Relaxed point defects in W3MoSe8 (P-6m2)

Each is one defect in a periodic cell, named by the atoms that it adds and removes. Nearby atoms may have rearranged, and its site needn't be the most stable one. Unless it was free, the lattice is the bulk crystal's, which may come from another functional.

Ta in place of one Mo atom (Mo18Se152TaW57, atomic moments summing to 0.9 μB), relaxed in r2SCAN+rVV10:
228
Lattice="11.5542 8.5767 0 -1.6506 14.2946 0 4.9518 -2.8589 26.271" pbc="T T T"
W -0.001 0.001 0
W 1.65 2.859 0
W 0 5.718 0
W 3.301 5.718 0
W 6.602 5.718 0
W 1.65 8.577 0
W 4.951 8.578 0
W 8.252 8.577 0
W -0.001 11.436 0
W 3.301 11.436 0
W 6.602 11.436 0
W 9.903 11.436 0
W 1.65 14.295 0
W 4.951 14.295 0
W 8.252 14.295 0
W 3.301 17.154 0
W 6.602 17.154 0
W 9.903 17.154 0
W 8.252 20.013 0
Se 1.649 4.763 1.664
Se 4.95 4.763 1.664
Se -0.002 7.622 1.664
Se 3.299 7.622 1.664
Se 6.6 7.622 1.664
Se 9.901 7.622 1.664
Se 1.648 10.481 1.664
Se 4.95 10.482 1.664
Se 8.251 10.481 1.664
Se 11.552 10.481 1.664
Se -0.002 13.34 1.664
Se 3.299 13.34 1.664
Se 6.6 13.34 1.664
Se 9.901 13.34 1.664
Se 1.648 16.199 1.664
Se 4.95 16.199 1.664
Se 8.251 16.199 1.664
Se 6.6 19.058 1.664
Se 9.901 19.058 1.664
Se 1.653 2.86 4.909
Se 4.954 2.86 4.909
Se 3.304 5.719 4.909
Se 6.605 5.719 4.909
Se 1.652 8.578 4.908
Se 4.954 8.578 4.908
Se 8.256 8.578 4.909
Se 11.557 8.578 4.909
Se 0.002 11.437 4.908
Se 3.303 11.437 4.908
Se 6.604 11.437 4.909
Se 9.906 11.437 4.909
Se 1.652 14.296 4.909
Se 4.953 14.296 4.909
Se 8.255 14.295 4.909
Se 11.556 14.296 4.909
Se 6.604 17.155 4.909
Se 9.905 17.154 4.908
Se 8.255 20.014 4.909
W 3.302 1.906 6.573
W 1.651 4.764 6.573
W 4.953 4.765 6.573
W 8.254 4.764 6.573
W 3.302 7.623 6.573
W 6.603 7.623 6.573
W 9.904 7.623 6.574
W 1.651 10.482 6.573
W 4.952 10.482 6.573
W 8.253 10.482 6.573
W 11.555 10.482 6.574
W 0.001 13.341 6.574
W 3.301 13.341 6.573
W 6.603 13.341 6.573
W 9.904 13.341 6.573
W 4.953 16.2 6.573
W 8.253 16.2 6.573
W 11.554 16.2 6.573
W 9.904 19.059 6.573
Se 1.653 2.86 8.236
Se 4.954 2.86 8.236
Se 3.304 5.719 8.236
Se 6.605 5.719 8.236
Se 9.906 5.719 8.236
Se 1.652 8.578 8.236
Se 4.954 8.578 8.236
Se 8.255 8.578 8.236
Se 11.557 8.578 8.238
Se 3.302 11.437 8.236
Se 6.604 11.437 8.236
Se 9.906 11.437 8.236
Se 1.653 14.296 8.236
Se 4.953 14.295 8.236
Se 8.255 14.295 8.236
Se 11.556 14.296 8.236
Se 6.605 17.154 8.236
Se 9.905 17.155 8.236
Se 11.556 20.013 8.236
Se 9.878 7.608 11.45
Se 13.24 7.607 11.45
Se 3.302 1.905 11.468
Se 1.656 4.78 11.463
Se 4.95 4.762 11.464
Se 8.247 4.757 11.464
Se 3.306 7.626 11.461
Se 6.597 7.62 11.463
Se 1.667 10.477 11.462
Se 4.965 10.481 11.464
Se 8.263 10.483 11.468
Se 11.559 10.519 11.451
Se 3.321 13.337 11.464
Se 6.615 13.342 11.464
Se 9.908 13.359 11.463
Se 4.953 16.197 11.464
Se 8.256 16.208 11.463
Se 11.558 16.211 11.462
Se 9.908 19.065 11.468
Mo 3.332 -0.005 13.123
Mo 4.953 2.857 13.123
Mo 3.307 5.727 13.123
Mo 6.599 5.715 13.123
Mo 9.894 5.702 13.123
Mo 1.661 8.577 13.123
Mo 4.953 8.576 13.123
Mo 8.236 8.576 13.123
Ta 11.559 8.579 13.123
Mo 3.317 11.432 13.123
Mo 6.614 11.437 13.123
Mo 9.903 11.464 13.123
Mo 13.217 11.462 13.123
Mo 4.968 14.292 13.123
Mo 8.259 14.307 13.124
Mo 11.56 14.311 13.123
Mo 6.601 17.151 13.123
Mo 9.908 17.161 13.123
Mo 11.577 19.997 13.123
Se 3.302 1.905 14.778
Se 6.603 1.902 14.783
Se 4.95 4.762 14.783
Se 8.247 4.758 14.783
Se 3.306 7.626 14.786
Se 6.597 7.62 14.783
Se 9.878 7.608 14.798
Se 13.24 7.607 14.797
Se 1.667 10.478 14.785
Se 4.965 10.481 14.784
Se 8.263 10.483 14.779
Se 11.559 10.519 14.797
Se 3.321 13.337 14.784
Se 6.615 13.342 14.784
Se 9.908 13.359 14.785
Se 13.21 13.357 14.784
Se 8.256 16.209 14.784
Se 11.559 16.211 14.785
Se 9.908 19.066 14.78
Se 3.303 0.001 18.031
Se 4.954 2.86 18.032
Se 8.256 2.86 18.032
Se 3.303 5.719 18.032
Se 6.605 5.719 18.032
Se 9.906 5.719 18.032
Se 13.207 5.719 18.032
Se 4.954 8.578 18.032
Se 8.255 8.578 18.032
Se 11.557 8.578 18.03
Se 3.303 11.437 18.032
Se 6.604 11.437 18.032
Se 9.905 11.437 18.032
Se 13.207 11.437 18.031
Se 4.954 14.296 18.032
Se 8.255 14.295 18.032
Se 11.556 14.295 18.032
Se 9.906 17.154 18.032
Se 13.206 17.154 18.032
W 4.952 -0.953 19.696
W 3.302 1.906 19.695
W 6.603 1.906 19.696
W 4.953 4.765 19.695
W 8.254 4.765 19.695
W 11.555 4.764 19.696
W 3.302 7.623 19.696
W 6.603 7.624 19.696
W 9.905 7.624 19.695
W 13.205 7.623 19.695
W 4.952 10.482 19.696
W 8.253 10.482 19.696
W 11.555 10.482 19.695
W 6.603 13.341 19.696
W 9.904 13.341 19.696
W 13.205 13.341 19.696
W 8.254 16.2 19.696
W 11.554 16.199 19.696
W 13.205 19.059 19.696
Se 6.604 0.002 21.36
Se 4.954 2.861 21.36
Se 8.255 2.86 21.36
Se 3.303 5.719 21.36
Se 6.605 5.719 21.36
Se 9.906 5.719 21.36
Se 13.207 5.719 21.361
Se 4.954 8.578 21.36
Se 8.255 8.578 21.36
Se 11.557 8.578 21.36
Se 14.857 8.578 21.36
Se 3.303 11.437 21.361
Se 6.604 11.437 21.361
Se 9.906 11.436 21.361
Se 13.207 11.437 21.36
Se 8.255 14.296 21.361
Se 11.556 14.295 21.361
Se 9.906 17.155 21.361
Se 13.207 17.154 21.361
Se 4.95 -0.954 24.607
Se 6.6 1.904 24.607
Se 9.901 1.905 24.607
Se 4.95 4.763 24.607
Se 8.251 4.764 24.607
Se 11.552 4.764 24.607
Se 6.6 7.622 24.607
Se 9.901 7.622 24.607
Se 13.203 7.622 24.607
Se 4.95 10.481 24.607
Se 8.251 10.481 24.607
Se 11.552 10.481 24.607
Se 14.853 10.481 24.607
Se 6.6 13.34 24.607
Se 9.901 13.34 24.607
Se 13.203 13.34 24.607
Se 11.552 16.199 24.607
Se 14.853 16.199 24.607
Se 13.203 19.058 24.607

C in place of one Se atom (CMo19Se151W57), loosely relaxed in r2SCAN+rVV10:
228
Lattice="11.5542 8.5767 0 -1.6506 14.2946 0 4.9518 -2.8589 26.271" pbc="T T T"
W 1.649 2.858 0.006
W -0.001 5.718 0.004
W 3.3 5.718 0.005
W 6.602 5.718 0.006
W 1.649 8.578 0.005
W 4.952 8.577 0.005
W 8.254 8.576 0.005
W -0.002 11.437 0.005
W 3.3 11.436 0.006
W 6.602 11.436 0.006
W 9.904 11.434 0.006
W 1.648 14.294 0.005
W 4.95 14.294 0.006
W 8.252 14.294 0.005
W 3.299 17.153 0.006
W 6.601 17.154 0.005
W 9.902 17.154 0.005
W 8.253 20.015 0.005
Se 1.649 4.764 1.668
Se 4.949 4.764 1.668
Se -0.002 7.623 1.667
Se 3.3 7.624 1.667
Se 6.603 7.623 1.668
Se 9.909 7.627 1.668
Se 1.647 10.483 1.669
Se 4.95 10.482 1.668
Se 8.253 10.48 1.668
Se 11.553 10.474 1.669
Se -0.007 13.344 1.667
Se 3.297 13.341 1.669
Se 6.601 13.341 1.669
Se 9.903 13.339 1.668
Se 1.648 16.198 1.669
Se 4.95 16.2 1.668
Se 8.251 16.2 1.668
Se 6.603 19.06 1.668
Se 9.901 19.061 1.668
Se 1.628 2.808 4.896
Se 4.955 2.861 4.868
Se 3.305 5.709 4.864
Se 6.622 5.728 4.871
Se 1.643 8.577 4.865
Se 4.957 8.58 4.865
Se 8.309 8.583 4.894
Se 3.284 11.444 4.87
Se 6.599 11.435 4.865
Se 9.927 11.382 4.894
Se -0.033 11.481 4.896
Se 1.593 14.299 4.896
Se 4.941 14.297 4.865
Se 8.255 14.282 4.866
Se 11.554 14.274 4.871
Se 9.906 17.15 4.866
Se 6.614 17.155 4.866
Se 8.289 20.056 4.894
C 11.552 8.572 5.718
W 3.312 1.911 6.544
W 1.66 4.752 6.533
W 4.963 4.769 6.528
W 8.271 4.765 6.532
W 3.3 7.621 6.522
W 6.611 7.636 6.532
W 1.636 10.481 6.533
W 4.943 10.487 6.526
W 8.241 10.489 6.543
W 6.595 13.34 6.526
W 9.899 13.325 6.535
W 3.291 13.351 6.535
W 4.955 16.203 6.527
W 8.258 16.191 6.527
W 11.552 16.189 6.528
W 9.904 19.044 6.544
W 9.969 7.66 6.584
W 11.554 10.409 6.588
W -0.063 13.375 6.588
Se 1.667 2.866 8.208
Se 4.968 2.87 8.199
Se 3.31 5.72 8.189
Se 6.616 5.724 8.188
Se 9.908 5.701 8.209
Se 1.65 8.567 8.188
Se 4.947 8.58 8.186
Se 8.241 8.587 8.208
Se 3.29 11.438 8.189
Se 6.585 11.443 8.198
Se 9.89 11.44 8.21
Se 1.664 14.304 8.211
Se 4.952 14.3 8.191
Se 8.249 14.288 8.191
Se 11.558 14.281 8.189
Se 6.61 17.149 8.189
Se 9.906 17.133 8.201
Se 11.553 19.994 8.21
Se 11.555 8.577 8.385
Se 3.3 1.905 11.467
Se 1.649 4.762 11.466
Se 4.951 4.765 11.465
Se 8.253 4.764 11.466
Se 3.298 7.623 11.466
Se 6.601 7.624 11.467
Se 9.9 7.621 11.47
Se 13.205 7.621 11.471
Se 1.648 10.481 11.468
Se 4.948 10.48 11.468
Se 8.251 10.482 11.467
Se 11.552 10.484 11.471
Se 3.3 13.339 11.466
Se 6.6 13.338 11.465
Se 9.903 13.341 11.466
Se 4.951 16.198 11.464
Se 8.252 16.198 11.466
Se 11.553 16.199 11.466
Se 9.903 19.058 11.467
Mo 3.301 0 13.13
Mo 4.952 2.858 13.127
Mo 3.3 5.717 13.127
Mo 6.602 5.717 13.127
Mo 9.903 5.716 13.13
Mo 1.649 8.576 13.129
Mo 4.95 8.576 13.129
Mo 8.251 8.577 13.13
Mo 11.553 8.576 13.129
Mo 3.3 11.435 13.13
Mo 6.6 11.435 13.129
Mo 9.901 11.436 13.13
Mo 13.205 11.436 13.13
Mo 4.951 14.294 13.127
Mo 8.252 14.294 13.127
Mo 11.553 14.294 13.128
Mo 6.602 17.153 13.127
Mo 9.903 17.153 13.128
Mo 11.553 20.011 13.131
Se 3.301 1.905 14.791
Se 6.602 1.905 14.788
Se 4.951 4.763 14.789
Se 8.252 4.762 14.79
Se 3.299 7.621 14.789
Se 6.6 7.621 14.79
Se 9.902 7.622 14.791
Se 13.202 7.623 14.791
Se 1.649 10.481 14.792
Se 4.949 10.481 14.792
Se 8.25 10.482 14.792
Se 11.552 10.482 14.79
Se 3.301 13.341 14.791
Se 6.601 13.341 14.789
Se 9.901 13.342 14.79
Se 13.204 13.342 14.79
Se 8.251 16.199 14.789
Se 11.552 16.199 14.791
Se 9.902 19.057 14.792
Se 3.303 0.002 18.035
Se 4.954 2.861 18.035
Se 8.255 2.859 18.034
Se 3.304 5.718 18.035
Se 6.604 5.719 18.035
Se 9.905 5.719 18.036
Se 13.207 5.72 18.035
Se 4.955 8.578 18.034
Se 8.255 8.577 18.037
Se 11.556 8.577 18.037
Se 3.304 11.437 18.034
Se 6.605 11.436 18.035
Se 9.906 11.436 18.035
Se 13.206 11.436 18.035
Se 4.954 14.295 18.035
Se 8.256 14.295 18.035
Se 11.557 14.295 18.034
Se 9.906 17.155 18.035
Se 13.208 17.155 18.034
W 4.953 -0.953 19.698
W 3.303 1.906 19.699
W 6.604 1.906 19.698
W 4.953 4.765 19.699
W 8.254 4.764 19.699
W 11.556 4.765 19.699
W 3.304 7.624 19.698
W 6.604 7.624 19.7
W 9.905 7.624 19.701
W 13.206 7.624 19.7
W 4.954 10.483 19.698
W 8.255 10.483 19.699
W 11.556 10.483 19.7
W 6.604 13.341 19.698
W 9.906 13.342 19.699
W 13.206 13.342 19.698
W 8.255 16.2 19.699
W 11.557 16.201 19.698
W 13.207 19.06 19.698
Se 6.605 0.001 21.362
Se 4.954 2.86 21.362
Se 8.255 2.859 21.363
Se 3.303 5.719 21.362
Se 6.604 5.719 21.364
Se 9.905 5.718 21.362
Se 13.207 5.718 21.362
Se 4.955 8.578 21.363
Se 8.255 8.578 21.363
Se 11.556 8.578 21.365
Se 14.858 8.578 21.363
Se 3.304 11.437 21.363
Se 6.604 11.436 21.362
Se 9.906 11.437 21.364
Se 13.207 11.437 21.363
Se 8.255 14.295 21.363
Se 11.557 14.296 21.362
Se 9.906 17.153 21.362
Se 13.208 17.154 21.362
Se 4.951 -0.951 24.611
Se 6.601 1.905 24.612
Se 9.902 1.904 24.613
Se 4.95 4.764 24.612
Se 8.252 4.765 24.613
Se 11.553 4.765 24.612
Se 6.601 7.624 24.614
Se 9.902 7.623 24.612
Se 13.204 7.624 24.613
Se 4.952 10.481 24.609
Se 8.25 10.481 24.613
Se 11.552 10.482 24.613
Se 14.854 10.482 24.613
Se 6.601 13.34 24.612
Se 9.901 13.34 24.614
Se 13.202 13.341 24.613
Se 11.553 16.2 24.613
Se 14.853 16.2 24.612
Se 13.202 19.058 24.607
W 4.951 -2.859 26.268

C in place of one Se atom (CMo19Se151W57, charge -1, atomic moments summing to 0.7 μB), relaxed in r2SCAN+rVV10:
228
Lattice="11.5542 8.5767 0 -1.6506 14.2946 0 4.9518 -2.8589 26.271" pbc="T T T"
W 1.648 2.858 0.017
W -0.002 5.719 0.014
W 3.299 5.718 0.014
W 6.6 5.718 0.015
W 1.649 8.578 0.014
W 4.951 8.577 0.014
W 8.254 8.576 0.015
W 11.553 8.576 0.009
W -0.003 11.437 0.015
W 3.299 11.436 0.015
W 6.602 11.436 0.015
W 9.903 11.435 0.016
W 1.646 14.294 0.016
W 4.949 14.294 0.015
W 8.252 14.294 0.015
W 3.298 17.153 0.015
W 6.6 17.154 0.015
W 9.902 17.154 0.015
W 8.252 20.015 0.015
Se 1.648 4.765 1.679
Se 4.949 4.763 1.678
Se -0.002 7.624 1.679
Se 3.3 7.624 1.678
Se 6.602 7.623 1.679
Se 9.907 7.627 1.681
Se 1.647 10.483 1.679
Se 4.95 10.482 1.678
Se 8.252 10.481 1.68
Se 11.552 10.475 1.681
Se -0.008 13.343 1.681
Se 3.296 13.341 1.68
Se 6.6 13.342 1.679
Se 9.902 13.34 1.679
Se 1.647 16.198 1.681
Se 4.949 16.2 1.678
Se 8.251 16.2 1.678
Se 6.601 19.061 1.679
Se 9.901 19.061 1.679
Se 1.618 2.806 4.918
Se 4.947 2.856 4.891
Se 3.299 5.708 4.888
Se 6.616 5.724 4.892
Se 1.646 8.584 4.888
Se 4.963 8.578 4.886
Se 8.319 8.576 4.914
Se 3.294 11.443 4.892
Se 6.612 11.432 4.891
Se 9.942 11.382 4.914
Se -0.026 11.493 4.915
Se 1.587 14.291 4.916
Se 4.943 14.297 4.888
Se 8.26 14.283 4.888
Se 11.555 14.284 4.895
Se 6.614 17.161 4.889
Se 9.908 17.162 4.891
Se 8.287 20.07 4.915
C 11.556 8.574 5.644
W 4.957 4.764 6.55
W 3.303 7.623 6.545
W 4.953 10.485 6.549
W 6.6 13.34 6.549
W 4.955 16.205 6.549
W 8.26 16.196 6.549
W 3.304 1.906 6.567
W 1.652 4.759 6.557
W 8.262 4.77 6.555
W 6.61 7.626 6.555
W 10.001 7.679 6.601
W 11.556 10.377 6.606
W 1.648 10.487 6.556
W 8.255 10.485 6.565
W 3.297 13.345 6.556
W 9.907 13.333 6.557
W -0.089 13.392 6.606
W 11.554 16.199 6.551
W 9.907 19.057 6.566
Se 1.655 2.86 8.228
Se 4.96 2.863 8.219
Se 3.306 5.719 8.211
Se 6.609 5.72 8.211
Se 9.907 5.718 8.227
Se 1.653 8.576 8.211
Se 4.953 8.579 8.208
Se 8.254 8.579 8.226
Se 3.301 11.438 8.211
Se 6.599 11.439 8.218
Se 9.903 11.436 8.231
Se 1.656 14.295 8.23
Se 4.953 14.3 8.211
Se 8.254 14.29 8.212
Se 11.557 14.292 8.214
Se 9.907 17.147 8.219
Se 6.611 17.154 8.21
Se 11.557 20.009 8.23
Se 11.558 8.577 8.422
Se 3.299 1.904 11.47
Se 1.649 4.762 11.469
Se 4.95 4.764 11.469
Se 8.253 4.764 11.469
Se 3.299 7.623 11.469
Se 6.601 7.624 11.47
Se 9.9 7.622 11.472
Se 13.205 7.621 11.473
Se 1.648 10.482 11.471
Se 4.949 10.48 11.47
Se 8.252 10.481 11.469
Se 11.552 10.484 11.473
Se 3.299 13.34 11.47
Se 6.6 13.339 11.468
Se 9.903 13.34 11.469
Se 4.951 16.198 11.467
Se 8.252 16.199 11.468
Se 11.552 16.2 11.468
Se 9.903 19.059 11.469
Mo 3.301 -0.001 13.135
Mo 4.951 2.858 13.132
Mo 8.252 2.858 13.131
Mo 3.299 5.717 13.132
Mo 6.601 5.717 13.132
Mo 9.903 5.717 13.134
Mo 1.649 8.576 13.133
Mo 4.95 8.576 13.133
Mo 8.251 8.577 13.134
Mo 11.552 8.576 13.133
Mo 3.3 11.435 13.134
Mo 6.601 11.434 13.133
Mo 9.901 11.436 13.134
Mo 13.204 11.435 13.135
Mo 4.951 14.294 13.132
Mo 8.252 14.294 13.131
Mo 11.553 14.295 13.132
Mo 9.902 17.153 13.132
Mo 11.553 20.011 13.135
Se 3.301 1.905 14.795
Se 6.601 1.905 14.792
Se 4.95 4.763 14.792
Se 8.252 4.763 14.793
Se 3.299 7.622 14.792
Se 6.6 7.621 14.793
Se 9.902 7.623 14.795
Se 13.202 7.622 14.794
Se 1.649 10.481 14.795
Se 4.95 10.481 14.795
Se 8.25 10.482 14.795
Se 11.552 10.481 14.794
Se 3.301 13.341 14.795
Se 6.601 13.341 14.792
Se 9.902 13.342 14.793
Se 13.203 13.341 14.794
Se 8.251 16.199 14.791
Se 11.551 16.2 14.794
Se 9.902 19.057 14.795
Se 3.303 0.002 18.037
Se 4.954 2.861 18.037
Se 8.255 2.859 18.036
Se 3.304 5.718 18.037
Se 6.604 5.719 18.037
Se 9.904 5.72 18.038
Se 13.207 5.72 18.037
Se 4.955 8.578 18.036
Se 8.255 8.578 18.038
Se 11.555 8.577 18.038
Se 3.303 11.437 18.036
Se 6.605 11.436 18.036
Se 9.906 11.436 18.037
Se 13.206 11.436 18.037
Se 4.954 14.295 18.037
Se 8.256 14.295 18.036
Se 11.557 14.295 18.035
Se 9.906 17.155 18.037
Se 13.208 17.154 18.036
W 4.953 -0.953 19.701
W 3.303 1.906 19.701
W 6.604 1.906 19.701
W 4.953 4.765 19.701
W 8.254 4.765 19.701
W 11.555 4.765 19.701
W 3.303 7.624 19.701
W 6.604 7.624 19.702
W 9.905 7.624 19.703
W 13.206 7.625 19.702
W 4.953 10.483 19.701
W 8.255 10.483 19.702
W 11.555 10.483 19.702
W 6.604 13.342 19.701
W 9.906 13.342 19.701
W 13.206 13.342 19.701
W 8.254 16.201 19.701
W 11.556 16.201 19.7
W 13.207 19.06 19.701
Se 6.604 0.001 21.365
Se 4.954 2.86 21.365
Se 8.255 2.859 21.365
Se 3.303 5.719 21.365
Se 6.603 5.719 21.366
Se 9.905 5.718 21.365
Se 13.207 5.718 21.365
Se 4.954 8.578 21.365
Se 8.254 8.578 21.366
Se 11.556 8.578 21.368
Se 14.858 8.578 21.365
Se 3.303 11.437 21.365
Se 6.604 11.436 21.364
Se 9.906 11.438 21.367
Se 13.207 11.437 21.366
Se 8.255 14.295 21.365
Se 11.557 14.296 21.364
Se 9.906 17.153 21.364
Se 13.208 17.154 21.364
Se 4.95 -0.952 24.622
Se 6.6 1.905 24.624
Se 9.902 1.904 24.622
Se 4.95 4.765 24.622
Se 8.252 4.765 24.622
Se 11.553 4.765 24.623
Se 6.6 7.624 24.624
Se 9.902 7.624 24.623
Se 13.204 7.624 24.623
Se 4.95 10.481 24.62
Se 8.249 10.483 24.623
Se 11.551 10.482 24.623
Se 14.854 10.482 24.622
Se 6.599 13.341 24.623
Se 9.901 13.34 24.623
Se 13.202 13.341 24.623
Se 11.553 16.2 24.624
Se 14.853 16.2 24.623
Se 13.201 19.059 24.62

N in place of one Se atom (Mo19NSe151W57, charge -1), relaxed in r2SCAN+rVV10:
228
Lattice="11.5542 8.5767 0 -1.6506 14.2946 0 4.9518 -2.8589 26.271" pbc="T T T"
W 1.648 2.858 0.005
W -0.002 5.718 0.005
W 3.299 5.718 0.005
W 6.601 5.718 0.004
W 1.649 8.578 0.006
W 4.951 8.577 0.005
W 8.254 8.576 0.004
W -0.003 11.437 0.005
W 3.299 11.436 0.005
W 6.602 11.436 0.006
W 9.904 11.434 0.005
W 1.647 14.294 0.004
W 4.949 14.294 0.006
W 8.252 14.294 0.006
W 3.298 17.152 0.005
W 6.601 17.154 0.005
W 9.902 17.155 0.006
W 8.252 20.015 0.004
Se 1.648 4.763 1.67
Se 4.949 4.763 1.668
Se -0.003 7.623 1.67
Se 3.3 7.623 1.669
Se 6.603 7.622 1.669
Se 9.908 7.627 1.668
Se 1.647 10.484 1.671
Se 4.95 10.482 1.67
Se 8.253 10.48 1.669
Se 11.553 10.474 1.67
Se -0.007 13.344 1.668
Se 3.296 13.341 1.67
Se 6.6 13.341 1.671
Se 9.902 13.339 1.67
Se 1.647 16.198 1.67
Se 4.949 16.2 1.669
Se 8.25 16.201 1.671
Se 6.602 19.061 1.669
Se 9.9 19.062 1.67
Se 1.603 2.797 4.91
Se 4.938 2.849 4.887
Se 3.294 5.707 4.882
Se 6.61 5.718 4.885
Se 1.65 8.594 4.881
Se 4.971 8.575 4.881
Se 8.337 8.565 4.91
Se 3.305 11.44 4.886
Se 6.626 11.427 4.888
Se 9.957 11.373 4.91
Se -0.025 11.511 4.91
Se 1.574 14.282 4.91
Se 4.943 14.295 4.885
Se 8.265 14.283 4.885
Se 11.554 14.295 4.885
Se 6.613 17.165 4.886
Se 9.907 17.176 4.888
Se 8.287 20.089 4.911
N 11.559 8.576 5.605
W 1.64 4.763 6.548
W 4.95 4.759 6.545
W 8.255 4.777 6.55
W 3.305 7.625 6.54
W 6.615 7.614 6.549
W 1.658 10.496 6.549
W 4.964 10.481 6.544
W 6.604 13.338 6.545
W 4.952 16.204 6.545
W 8.261 16.2 6.545
W 11.556 16.209 6.545
W 3.291 1.898 6.561
W 10.038 7.699 6.604
W 11.557 10.332 6.603
W 8.268 10.476 6.561
W 3.297 13.335 6.551
W 9.917 13.337 6.55
W -0.127 13.416 6.605
W 9.906 19.074 6.562
Se 1.634 2.855 8.215
Se 4.949 2.856 8.213
Se 3.298 5.717 8.203
Se 6.601 5.714 8.209
Se 9.904 5.739 8.219
Se 1.656 8.586 8.205
Se 4.961 8.574 8.203
Se 8.271 8.564 8.217
Se 3.312 11.435 8.209
Se 6.611 11.434 8.213
Se 9.926 11.429 8.219
Se 1.641 14.283 8.22
Se 4.952 14.298 8.207
Se 8.259 14.289 8.207
Se 11.556 14.302 8.209
Se 6.609 17.158 8.205
Se 9.907 17.16 8.213
Se 11.562 20.031 8.219
Se 11.558 8.578 8.451
Se 3.298 1.904 11.468
Se 1.649 4.761 11.467
Se 4.95 4.764 11.466
Se 8.253 4.764 11.467
Se 3.298 7.623 11.467
Se 6.602 7.623 11.469
Se 9.899 7.621 11.474
Se 13.206 7.62 11.474
Se 1.648 10.482 11.47
Se 4.949 10.48 11.468
Se 8.252 10.481 11.468
Se 11.553 10.484 11.474
Se 3.299 13.34 11.468
Se 6.6 13.338 11.466
Se 9.903 13.339 11.468
Se 4.951 16.198 11.465
Se 8.252 16.199 11.466
Se 11.553 16.2 11.466
Se 9.903 19.06 11.468
Mo 3.301 -0.001 13.134
Mo 4.951 2.858 13.129
Mo 3.3 5.717 13.13
Mo 6.602 5.717 13.13
Mo 9.903 5.716 13.134
Mo 1.649 8.576 13.131
Mo 4.95 8.576 13.131
Mo 8.251 8.576 13.134
Mo 11.553 8.576 13.133
Mo 3.3 11.435 13.132
Mo 6.601 11.434 13.13
Mo 9.901 11.436 13.134
Mo 13.205 11.436 13.134
Mo 4.951 14.294 13.129
Mo 8.252 14.294 13.129
Mo 11.553 14.295 13.13
Mo 6.601 17.153 13.128
Mo 9.903 17.153 13.13
Mo 11.553 20.01 13.135
Se 3.301 1.905 14.794
Se 6.602 1.905 14.79
Se 4.95 4.762 14.79
Se 8.251 4.762 14.792
Se 3.299 7.621 14.79
Se 6.599 7.621 14.792
Se 9.902 7.622 14.795
Se 13.203 7.622 14.794
Se 1.649 10.481 14.793
Se 4.95 10.481 14.793
Se 8.25 10.482 14.794
Se 11.552 10.482 14.794
Se 3.302 13.34 14.793
Se 6.601 13.341 14.79
Se 9.902 13.343 14.792
Se 13.203 13.342 14.792
Se 8.251 16.199 14.789
Se 11.552 16.2 14.792
Se 9.902 19.056 14.794
Se 3.303 0.002 18.035
Se 4.954 2.861 18.035
Se 8.255 2.859 18.034
Se 3.304 5.718 18.035
Se 6.604 5.719 18.035
Se 9.905 5.719 18.036
Se 13.207 5.72 18.035
Se 4.955 8.578 18.035
Se 8.255 8.578 18.037
Se 11.556 8.577 18.037
Se 3.304 11.437 18.034
Se 6.605 11.436 18.035
Se 9.906 11.436 18.035
Se 13.206 11.436 18.035
Se 4.954 14.295 18.035
Se 8.256 14.295 18.035
Se 11.557 14.295 18.034
Se 9.906 17.155 18.035
Se 13.208 17.154 18.034
W 4.953 -0.953 19.699
W 3.303 1.907 19.699
W 6.604 1.906 19.699
W 4.954 4.765 19.7
W 8.254 4.764 19.699
W 11.556 4.765 19.699
W 3.304 7.624 19.699
W 6.604 7.624 19.7
W 9.905 7.624 19.701
W 13.206 7.624 19.7
W 4.953 10.483 19.699
W 8.255 10.483 19.7
W 11.556 10.483 19.701
W 6.604 13.341 19.699
W 9.906 13.342 19.699
W 13.206 13.342 19.699
W 8.255 16.2 19.699
W 11.557 16.201 19.698
W 13.207 19.06 19.699
Se 6.604 0.001 21.363
Se 4.954 2.86 21.364
Se 8.255 2.859 21.364
Se 3.303 5.719 21.363
Se 6.604 5.719 21.365
Se 9.905 5.717 21.363
Se 13.207 5.718 21.363
Se 4.954 8.578 21.364
Se 8.255 8.578 21.365
Se 11.556 8.578 21.366
Se 14.858 8.578 21.364
Se 3.304 11.437 21.364
Se 6.604 11.436 21.363
Se 9.906 11.437 21.365
Se 13.207 11.437 21.364
Se 8.255 14.295 21.364
Se 11.557 14.296 21.363
Se 9.906 17.153 21.363
Se 13.208 17.154 21.363
Se 4.95 -0.951 24.61
Se 6.6 1.905 24.613
Se 9.901 1.904 24.613
Se 4.95 4.765 24.614
Se 8.251 4.765 24.614
Se 11.552 4.764 24.612
Se 6.6 7.624 24.614
Se 9.902 7.623 24.613
Se 13.203 7.624 24.613
Se 4.952 10.48 24.609
Se 8.25 10.481 24.613
Se 11.552 10.482 24.614
Se 14.853 10.483 24.613
Se 6.6 13.34 24.611
Se 9.901 13.34 24.614
Se 13.202 13.341 24.614
Se 11.552 16.2 24.613
Se 14.853 16.2 24.612
Se 13.202 19.058 24.607
W 4.951 -2.859 26.268
